Relaxed surfaces of MgBe25Te26 (P3)

Miller indices refer to the conventional cell with roughly a = 14.5 Å, c = 6.6 Å. A slab's termination, or an adsorbate's site, needn't be the most stable one. Unless it was free, the lattice is the bulk crystal's, which may come from another functional.

A (11-20) slab (50 Be, 2 Mg and 52 Te atoms), relaxed in r2SCAN with the first 44 atoms held:
104
Lattice="6.614 0 0 0 25.0391 0 0 0 28.9055" pbc="T T F"
Te 2.471 14.448 11.707
Be 0.003 14.452 11.717
Be 3.32 22.721 11.709
Te 5.748 22.545 11.751
Be 3.307 12.194 12.235
Te 5.776 12.187 12.189
Be 0.003 3.93 12.293
Te 2.464 3.873 12.262
Be 0.003 18.313 12.791
Te 2.471 18.307 12.8
Be 3.32 1.652 12.863
Te 5.748 1.777 12.994
Te 5.777 16.091 13.341
Te 2.466 7.715 13.363
Be 6.61 7.743 13.372
Be 3.308 16.066 13.361
Be 3.307 5.474 13.925
Te 5.776 5.517 13.941
Te 2.464 22.131 13.933
Be 0.003 22.075 13.966
Be 0.003 11.553 14.388
Te 2.464 11.554 14.453
Be 3.307 19.89 14.488
Te 5.776 19.855 14.517
Be 3.307 9.316 15.023
Te 5.774 9.336 15.032
Be 0.004 0.972 15.11
Te 2.465 0.955 15.056
Be 0.004 15.472 15.541
Te 2.465 15.434 15.582
Be 3.307 23.744 15.587
Te 5.774 23.742 15.565
Te 5.748 13.237 15.902
Be 0.003 4.794 16.139
Te 2.471 4.804 16.14
Be 3.32 13.186 16.076
Be 3.308 2.563 16.715
Te 5.777 2.568 16.746
Be 6.61 19.235 16.729
Te 2.466 19.256 16.71
Be 0.004 8.595 17.225
Te 2.465 8.65 17.237
Be 3.307 17.018 17.266
Te 5.774 17 17.279
Te 2.498 24.108 7.155
Te 2.497 13.507 7.728
Te 5.788 21.774 7.756
Be 0.251 23.869 7.753
Te 5.795 11.141 8.249
Be 3.537 22.293 8.236
Te 2.523 2.971 8.259
Be 0.258 13.232 8.386
Te 5.714 0.792 8.469
Be 3.255 0.716 8.816
Be 0.293 2.807 8.82
Be 3.552 11.678 8.768
Te 2.516 17.338 8.802
Te 2.509 6.768 9.373
Be 3.233 15.103 9.443
Be 0.292 17.135 9.434
Te 5.751 15.061 9.452
Be 3.223 4.519 10
Te 5.745 4.506 10.033
Be 0.286 6.598 10.016
Te 2.463 21.13 10.027
Be 6.611 21.125 9.959
Be 6.607 10.61 10.489
Be 3.291 18.847 10.536
Te 2.469 10.56 10.582
Te 5.775 18.896 10.55
Mg 6.563 0.028 11.046
Te 2.706 0.006 11.131
Be 3.285 8.277 11.105
Te 5.77 8.368 11.137
Be 3.317 6.411 17.774
Te 5.781 6.37 17.804
Te 2.459 23.099 17.801
Be 6.587 23.192 17.821
Te 5.77 20.915 18.326
Te 2.713 12.515 18.382
Be 3.297 20.853 18.407
Mg 6.562 12.686 18.495
Be 3.594 24.853 18.941
Te 2.44 1.902 18.955
Be 6.528 1.901 18.991
Te 5.769 10.082 18.971
Be 3.322 10.162 18.995
Te 2.44 16.4 19.516
Be 3.662 14.336 19.611
Be 6.523 16.423 19.604
Te 5.819 24.679 19.576
Te 2.455 5.733 20.026
Be 3.62 3.656 20.059
Be 6.542 5.688 20.075
Be 0.233 19.86 20.164
Te 5.783 14.298 20.536
Be 3.556 18.255 20.561
Te 5.83 3.456 20.72
Te 2.488 20.352 20.652
Be 0.25 9.01 20.782
Be 3.59 7.53 21.136
Te 2.489 9.617 21.228
Te 5.795 18.079 21.256
Te 5.808 7.215 21.859

A (21-30) slab (75 Be, 3 Mg and 78 Te atoms), relaxed in r2SCAN with the first 60 atoms held:
156
Lattice="6.614 0 0 0 38.2479 0 0 0 28.2543" pbc="T T F"
Be 0.003 25.011 11.549
Te 2.471 25.008 11.538
Be 3.307 22.696 11.63
Te 5.776 22.697 11.584
Te 2.466 18.084 11.892
Be 6.61 18.109 11.906
Be 3.307 15.777 12.02
Te 5.776 15.816 12.044
Be 0.004 11.132 12.333
Te 2.465 11.126 12.277
Be 3.307 8.816 12.373
Te 5.774 8.818 12.351
Te 2.466 4.196 12.628
Be 6.61 4.172 12.643
Be 3.307 1.894 12.75
Te 5.774 1.874 12.76
Mg 0.005 35.516 12.983
Te 2.727 35.516 12.983
Te 5.748 32.951 13.112
Be 3.32 33.132 13.103
Be 0.003 28.599 13.333
Te 2.471 28.591 13.341
Be 3.308 26.285 13.468
Te 5.777 26.313 13.453
Be 0.003 21.659 13.624
Te 2.464 21.648 13.688
Be 3.307 19.342 13.825
Te 5.774 19.36 13.837
Be 0.003 14.69 14.066
Te 2.471 14.701 14.069
Be 3.308 12.391 14.21
Te 5.777 12.39 14.242
Te 2.466 7.771 14.428
Be 6.61 7.771 14.4
Be 3.306 5.464 14.56
Te 5.775 5.464 14.56
Te 2.464 0.86 14.816
Be 0.003 0.909 14.858
Be 3.32 36.812 14.987
Te 5.748 36.91 15.139
Be 0.003 32.072 15.198
Te 2.464 32.132 15.176
Be 3.307 29.827 15.298
Te 5.776 29.786 15.32
Te 5.748 23.027 15.429
Te 2.465 25.244 15.53
Be 0.004 25.289 15.497
Be 3.32 22.944 15.59
Be 0.004 18.218 15.85
Te 2.465 18.27 15.873
Te 5.777 15.936 15.986
Be 3.308 15.964 16.002
Te 5.776 9.037 16.316
Te 2.471 11.348 16.27
Be 0.003 11.351 16.281
Be 3.307 9.036 16.362
Te 2.466 4.424 16.624
Be 6.61 4.45 16.638
Be 3.307 2.117 16.752
Te 5.776 2.156 16.776
Te 2.495 31.76 7.092
Te 5.795 29.345 7.2
Te 2.485 24.832 7.441
Te 5.792 22.412 7.512
Be 0.259 31.378 7.708
Te 2.481 17.903 7.81
Be 3.547 29.772 7.788
Te 5.786 15.488 7.96
Be 0.234 24.452 8.043
Te 2.868 11.03 8.062
Be 3.55 22.843 8.118
Te 5.751 8.163 8.154
Be 0.233 17.54 8.432
Te 2.486 4.087 8.533
Mg 0.242 10.587 8.511
Be 3.536 15.921 8.528
Te 5.791 1.724 8.615
Be 3.62 8.912 8.803
Te 2.518 35.323 8.854
Be 0.235 3.743 9.147
Be 3.24 33.009 9.07
Te 5.753 32.973 9.102
Be 3.543 2.1 9.232
Be 6.608 28.353 9.28
Be 3.296 26.001 9.431
Te 2.469 28.324 9.354
Be 0.28 35.049 9.384
Te 5.776 26.044 9.464
Be 6.6 21.47 9.616
Te 2.464 21.413 9.697
Be 3.291 19.087 9.79
Te 5.769 19.151 9.831
Te 2.456 14.486 10.098
Be 6.594 14.583 10.086
Be 3.324 12.167 10.193
Te 2.461 7.565 10.433
Be 6.583 7.551 10.37
Te 5.769 12.293 10.351
Be 3.286 5.229 10.535
Te 5.766 5.255 10.629
Te 5.752 36.692 10.63
Be 0 0.744 10.696
Te 2.469 0.629 10.789
Be 3.312 36.532 10.801
Te 5.777 29.566 11.249
Be 0.011 31.838 11.152
Te 2.467 31.917 11.155
Be 3.308 29.616 11.288
Te 2.464 35.731 17.016
Be 3.308 33.425 17.083
Te 5.774 33.411 17.097
Be 6.612 35.733 17.072
Te 2.458 28.771 17.351
Be 6.589 28.82 17.42
Be 3.29 26.453 17.515
Te 5.764 26.485 17.474
Te 2.711 21.858 17.731
Te 5.761 19.356 17.849
Be 3.311 19.436 17.885
Mg 6.559 21.998 17.892
Te 2.467 14.885 18.057
Be 6.598 14.935 18.105
Be 3.294 12.567 18.245
Te 5.77 12.617 18.198
Te 2.46 7.974 18.416
Be 6.594 8.045 18.436
Be 3.292 5.655 18.596
Te 5.767 5.727 18.556
Te 2.467 1.035 18.813
Be 3.588 30.294 18.792
Be 6.602 1.109 18.866
Be 3.298 36.954 19.001
Te 5.774 37.022 19.005
Be 3.604 23.498 19.248
Be 0.193 25.139 19.153
Te 2.44 32.348 19.169
Be 6.534 32.312 19.185
Be 0.245 17.974 19.433
Te 5.812 29.993 19.392
Be 3.557 16.445 19.503
Te 2.47 25.535 19.617
Be 3.539 9.57 19.831
Be 0.241 11.188 19.769
Te 2.481 18.489 19.984
Be 0.233 4.283 20.125
Be 3.542 2.648 20.214
Te 5.789 16.012 20.152
Te 5.758 23.304 20.179
Te 2.487 11.615 20.347
Te 5.789 9.2 20.436
Be 0.239 35.548 20.534
Be 3.565 33.936 20.569
Te 2.484 4.699 20.696
Te 5.791 2.301 20.841
Te 2.493 35.97 21.089
Te 5.801 33.544 21.178

A (13-40) slab (75 Be, 3 Mg and 78 Te atoms), relaxed in r2SCAN with the first 52 atoms held:
156
Lattice="6.614 0 0 0 52.1231 0 0 0 22.6369" pbc="T T F"
Be 0.003 16.011 10.632
Mg 0.005 4.009 10.716
Te 2.727 4.009 10.716
Te 2.464 8.042 10.719
Be 0.003 8.105 10.734
Te 2.466 12.039 10.712
Be 6.61 12.068 10.713
Te 2.464 16.029 10.694
Be 0.004 20.095 10.653
Te 2.465 20.07 10.703
Te 2.466 24.055 10.727
Be 6.61 28.044 10.683
Te 2.466 28.058 10.709
Be 0.003 32.088 10.734
Te 2.471 32.081 10.726
Be 0.003 36.095 10.696
Te 2.471 36.092 10.706
Te 2.464 40.08 10.734
Te 2.465 44.104 10.741
Be 0.003 48.091 10.717
Te 2.471 48.102 10.715
Be 0.004 52.045 10.706
Te 2.465 52.101 10.703
Be 6.61 24.04 10.751
Be 0.003 40.036 10.781
Be 0.004 44.134 10.788
Te 5.748 18.048 11.62
Be 3.32 18.047 11.801
Te 5.776 30.042 11.816
Te 5.777 34.113 11.84
Be 3.32 1.94 11.905
Be 3.32 6.074 11.913
Be 3.307 10.041 11.873
Te 5.776 10.087 11.877
Be 3.307 14.037 11.863
Te 5.774 14.059 11.866
Te 5.774 22.045 11.899
Be 3.307 22.059 11.881
Be 3.306 26.062 11.873
Te 5.775 26.062 11.873
Be 3.307 30.062 11.858
Be 3.308 34.095 11.866
Be 3.307 38.081 11.888
Te 5.776 38.055 11.926
Be 3.307 42.089 11.875
Te 5.774 42.08 11.854
Be 3.308 46.108 11.889
Te 5.777 46.122 11.918
Be 3.308 50.105 11.865
Te 5.777 50.073 11.862
Te 5.748 1.783 11.995
Te 5.748 6.231 12.005
Te 2.935 42.095 7.036
Te 2.545 2.001 7.132
Te 2.544 6.052 7.14
Te 2.539 14.029 7.127
Te 2.534 18.051 7.145
Te 2.539 22.067 7.135
Te 2.532 26.049 7.149
Te 2.533 34.049 7.146
Te 2.524 38.058 7.136
Te 2.523 46.132 7.147
Te 2.532 50.134 7.142
Te 2.532 10.034 7.152
Te 2.533 30.057 7.153
Mg 0.327 42.095 7.463
Be 0.317 2.012 7.718
Be 0.316 6.062 7.726
Be 0.316 10.034 7.812
Be 0.316 14.022 7.753
Be 0.309 18.051 7.771
Be 0.317 22.073 7.768
Be 0.316 26.042 7.804
Be 0.316 30.042 7.802
Be 0.317 34.014 7.798
Be 0.319 37.968 7.815
Be 0.318 46.223 7.83
Be 0.318 50.174 7.803
Te 5.741 4.035 8.008
Be 3.271 4.024 8.291
Be 3.233 16.034 8.337
Te 5.758 16.022 8.289
Be 3.233 20.064 8.345
Te 5.759 20.075 8.307
Te 5.753 28.041 8.348
Be 3.228 36.058 8.348
Be 3.239 0.008 8.352
Te 5.759 0.039 8.376
Be 3.239 8.039 8.367
Te 5.761 8.036 8.395
Be 3.231 12.037 8.357
Te 5.757 12.037 8.374
Be 3.231 24.055 8.368
Te 5.759 24.051 8.403
Be 3.229 28.052 8.357
Te 5.757 32.034 8.382
Be 3.231 32.057 8.369
Te 5.751 35.999 8.365
Be 3.258 40.045 8.368
Be 3.258 44.141 8.375
Be 3.228 48.133 8.357
Te 5.751 48.195 8.383
Te 5.74 39.888 8.479
Te 5.74 44.298 8.485
Te 2.445 1.978 14.245
Te 2.45 10.006 14.214
Be 6.534 9.986 14.237
Te 2.456 14.024 14.201
Te 2.681 18.051 14.208
Te 2.457 22.078 14.22
Te 2.447 26.091 14.21
Be 6.539 26.125 14.216
Te 2.446 30.082 14.192
Be 6.532 30.083 14.176
Te 2.448 34.093 14.202
Be 6.533 34.097 14.201
Te 2.449 38.082 14.231
Te 2.446 42.091 14.216
Be 6.529 42.088 14.215
Te 2.448 46.105 14.23
Te 2.452 50.109 14.209
Be 6.53 50.102 14.24
Be 6.538 1.932 14.319
Te 2.445 6.015 14.252
Be 6.539 6.051 14.325
Be 6.535 13.972 14.253
Mg 6.474 18.056 14.327
Be 6.536 22.136 14.281
Be 6.537 38.068 14.27
Be 6.535 46.111 14.261
Be 3.607 3.995 14.801
Be 3.632 8.017 14.828
Be 3.618 12.012 14.779
Be 3.619 24.092 14.783
Be 3.624 28.091 14.772
Be 3.616 32.085 14.753
Be 3.626 36.083 14.799
Be 3.619 40.09 14.793
Be 3.617 44.095 14.789
Be 3.622 48.107 14.799
Be 3.629 52.099 14.825
Be 3.698 15.973 14.851
Be 3.699 20.126 14.862
Te 5.825 3.99 15.444
Te 5.837 11.969 15.433
Te 5.838 24.155 15.436
Te 5.841 28.114 15.427
Te 5.838 32.084 15.385
Te 5.836 40.091 15.446
Te 5.835 44.088 15.438
Te 5.836 8.038 15.54
Te 5.839 36.066 15.47
Te 5.836 48.108 15.469
Te 5.835 52.063 15.534
Te 5.825 15.789 15.708
Te 5.824 20.314 15.726

A (12-30) slab (75 Be, 3 Mg and 78 Te atoms), relaxed in r2SCAN with the first 73 atoms held:
156
Lattice="6.614 0 0 0 38.2479 0 0 0 29.2175" pbc="T T F"
Te 5.777 34.841 11.477
Be 3.308 34.873 11.482
Te 2.466 10.729 11.611
Be 6.61 10.757 11.614
Be 3.32 0.563 11.882
Be 0.003 14.691 11.892
Te 5.748 0.398 11.958
Te 2.464 14.704 11.955
Be 3.32 4.68 12.266
Te 2.465 18.727 12.331
Be 0.004 18.757 12.284
Te 5.748 4.827 12.371
Be 3.307 8.634 12.586
Te 5.776 8.679 12.594
Te 2.466 22.694 12.716
Be 6.61 22.676 12.739
Be 3.307 12.614 12.938
Te 5.774 12.636 12.944
Be 6.61 26.67 13.035
Te 5.748 16.63 13.06
Te 2.466 26.681 13.062
Be 3.32 16.613 13.241
Te 2.471 30.687 13.444
Be 0.003 30.693 13.453
Be 3.307 20.601 13.685
Te 5.774 20.586 13.701
Be 0.003 34.687 13.779
Te 2.471 34.683 13.788
Be 3.306 24.588 14.04
Te 5.775 24.588 14.04
Be 0.003 0.356 14.221
Te 2.464 0.404 14.178
Te 5.776 28.558 14.345
Be 3.307 28.574 14.388
Be 0.004 4.437 14.6
Te 2.465 4.41 14.551
Te 5.777 32.609 14.738
Be 3.308 32.589 14.762
Be 0.003 8.384 14.889
Te 2.471 8.394 14.888
Be 3.307 36.556 15.147
Be 0.004 12.322 15.236
Te 2.465 12.378 15.238
Te 5.776 36.527 15.182
Be 3.307 2.301 15.497
Te 5.774 2.294 15.476
Mg 0.005 16.392 15.618
Te 2.727 16.392 15.618
Be 3.308 6.302 15.876
Te 5.777 6.313 15.906
Te 2.464 20.407 15.987
Be 0.003 20.469 16.007
Be 3.308 10.285 16.214
Te 5.777 10.254 16.209
Te 2.466 24.389 16.343
Be 6.61 24.417 16.346
Be 3.32 14.223 16.614
Be 0.003 28.351 16.624
Te 5.748 14.058 16.69
Te 2.464 28.364 16.687
Be 3.32 18.34 16.998
Be 0.004 32.417 17.016
Te 5.748 18.487 17.103
Te 2.465 32.387 17.063
Be 3.307 22.294 17.318
Te 5.776 22.339 17.326
Te 2.466 36.354 17.448
Be 6.61 36.336 17.471
Be 3.307 26.274 17.67
Te 5.774 26.296 17.675
Te 2.466 2.094 17.794
Be 6.61 2.082 17.767
Te 5.748 30.29 17.792
Te 2.503 1.084 7.143
Te 2.532 5.124 7.506
Be 0.256 0.957 7.78
Te 2.528 9.065 7.885
Te 5.721 3.019 8.118
Be 0.303 5.066 8.089
Te 2.536 13.041 8.219
Te 5.793 37.145 8.178
Be 3.261 3.012 8.471
Be 0.314 8.999 8.549
Be 3.545 37.753 8.541
Te 2.53 17.043 8.604
Be 0.315 12.976 8.844
Be 3.233 6.975 8.925
Te 5.759 6.96 8.97
Te 2.535 21.043 8.958
Be 0.307 16.985 9.231
Be 3.224 10.948 9.268
Te 5.753 10.943 9.286
Te 2.529 25.01 9.333
Be 3.226 14.926 9.61
Te 5.754 14.917 9.563
Be 0.315 20.992 9.591
Te 2.528 29.007 9.704
Te 5.755 18.954 9.949
Be 3.226 18.938 9.984
Be 0.313 24.942 9.986
Te 2.529 33.004 10.082
Be 3.224 22.911 10.37
Te 5.755 22.905 10.405
Be 0.312 28.929 10.353
Be 6.607 36.917 10.467
Te 2.46 36.959 10.519
Be 3.221 26.896 10.721
Te 5.75 26.883 10.713
Be 0.3 32.901 10.708
Mg 6.567 2.742 10.791
Te 2.709 2.74 10.876
Be 3.225 30.891 11.096
Te 5.754 30.864 11.113
Be 0.022 6.813 11.31
Te 2.472 6.751 11.267
Be 3.321 30.276 17.934
Te 2.444 6.093 18.204
Be 6.529 6.082 18.237
Te 5.781 34.236 18.448
Be 3.316 34.262 18.394
Te 2.448 10.078 18.545
Be 3.603 4.037 18.581
Be 6.521 10.062 18.579
Te 5.77 0.009 18.74
Be 3.295 38.242 18.813
Te 2.439 14.048 18.942
Be 3.62 8.033 18.955
Be 6.527 13.992 19.014
Te 5.834 3.942 19.198
Be 3.627 12.003 19.341
Te 2.439 18.067 19.315
Be 6.527 18.097 19.395
Te 5.831 7.962 19.625
Te 2.445 22.043 19.64
Be 3.603 16.006 19.681
Be 6.525 22.021 19.665
Te 2.45 26.045 19.991
Be 6.523 25.989 20.041
Te 5.83 11.897 20.05
Be 3.629 20.006 20.073
Te 5.82 15.941 20.325
Te 2.678 30.056 20.341
Be 3.614 23.99 20.388
Mg 6.472 30.044 20.484
Te 2.456 34.057 20.73
Be 0.245 37.567 20.742
Te 5.831 19.963 20.792
Be 3.693 27.931 20.81
Be 6.54 34.084 20.824
Te 5.832 23.886 21.039
Te 2.499 38.151 21.115
Be 3.694 32.057 21.2
Be 3.57 36.072 21.419
Te 5.816 27.664 21.658
Te 5.813 32.151 22.1
Te 5.807 36.017 22.144
